Relaxed point defects in KY2CuS4 (Cmcm)

Each is one defect in a periodic cell, named by the atoms that it adds and removes. Nearby atoms may have rearranged, and its site needn't be the most stable one. Unless it was free, the lattice is the bulk crystal's, which may come from another functional.

One S vacancy (Cu10K10S39Y20), relaxed in r2SCAN:
79
Lattice="-9.8783 -6.7295 0 9.8783 -6.7295 0 0 -13.459 13.6894" pbc="T T T"
S 0 -13.46 0.01
S -5.928 -6.726 0.003
S -1.965 -6.706 0.037
S 1.965 -6.706 0.037
S 5.928 -6.726 0.003
Y 0 -8.562 0.747
Y -7.899 -8.544 0.865
Y -3.947 -8.529 0.897
Y 3.947 -8.529 0.897
Y 7.899 -8.544 0.865
S -5.932 -10.273 1.534
S 5.932 -10.273 1.534
S -1.964 -10.24 1.545
S 1.964 -10.24 1.545
S 0 -3.552 1.536
Cu 0 -15.656 3.422
S -1.979 -14.405 3.422
S 1.979 -14.405 3.422
K -3.941 -11.98 3.422
K 0 -12.049 3.422
K 3.941 -11.98 3.422
Cu -1.216 -8.99 3.422
Cu 1.216 -8.99 3.422
Cu -5.903 -8.914 3.422
Cu 5.903 -8.914 3.422
S -3.931 -7.67 3.422
S 3.931 -7.67 3.422
K -1.946 -5.336 3.422
K 1.946 -5.336 3.422
S 0 -17.011 5.309
S -5.932 -10.273 5.311
S 5.932 -10.273 5.311
S -1.964 -10.24 5.3
S 1.964 -10.24 5.3
Y -5.931 -15.258 5.947
Y 5.931 -15.258 5.947
Y -1.979 -15.273 5.98
Y 1.979 -15.273 5.98
Y 0 -8.562 6.098
S -3.951 -13.456 6.842
S 0 -13.46 6.835
S 3.951 -13.456 6.842
S -7.914 -13.436 6.807
S 7.914 -13.436 6.807
Y 0 -18.364 7.705
Y -1.979 -11.652 7.687
Y 1.979 -11.652 7.687
Y -5.92 -11.638 7.699
Y 5.92 -11.638 7.699
S -5.935 -16.64 8.36
S -1.978 -16.641 8.375
S 1.978 -16.641 8.375
S 5.935 -16.64 8.36
S 0 -9.931 8.403
K -1.987 -21.651 10.267
K 1.987 -21.651 10.267
S 0 -19.251 10.267
S -3.953 -19.239 10.267
S 3.953 -19.239 10.267
Cu -5.929 -17.977 10.267
Cu -1.974 -17.992 10.267
Cu 1.974 -17.992 10.267
Cu 5.929 -17.977 10.267
K -3.958 -14.92 10.267
K 0 -14.915 10.267
K 3.958 -14.92 10.267
S -1.987 -12.522 10.267
S 1.987 -12.522 10.267
Cu 0 -11.311 10.267
S 0 -23.39 12.132
S -5.935 -16.64 12.174
S -1.978 -16.641 12.159
S 1.978 -16.641 12.159
S 5.935 -16.64 12.174
Y -7.9 -18.381 12.847
Y -3.959 -18.368 12.835
Y 0 -18.364 12.829
Y 3.959 -18.368 12.835
Y 7.9 -18.381 12.847
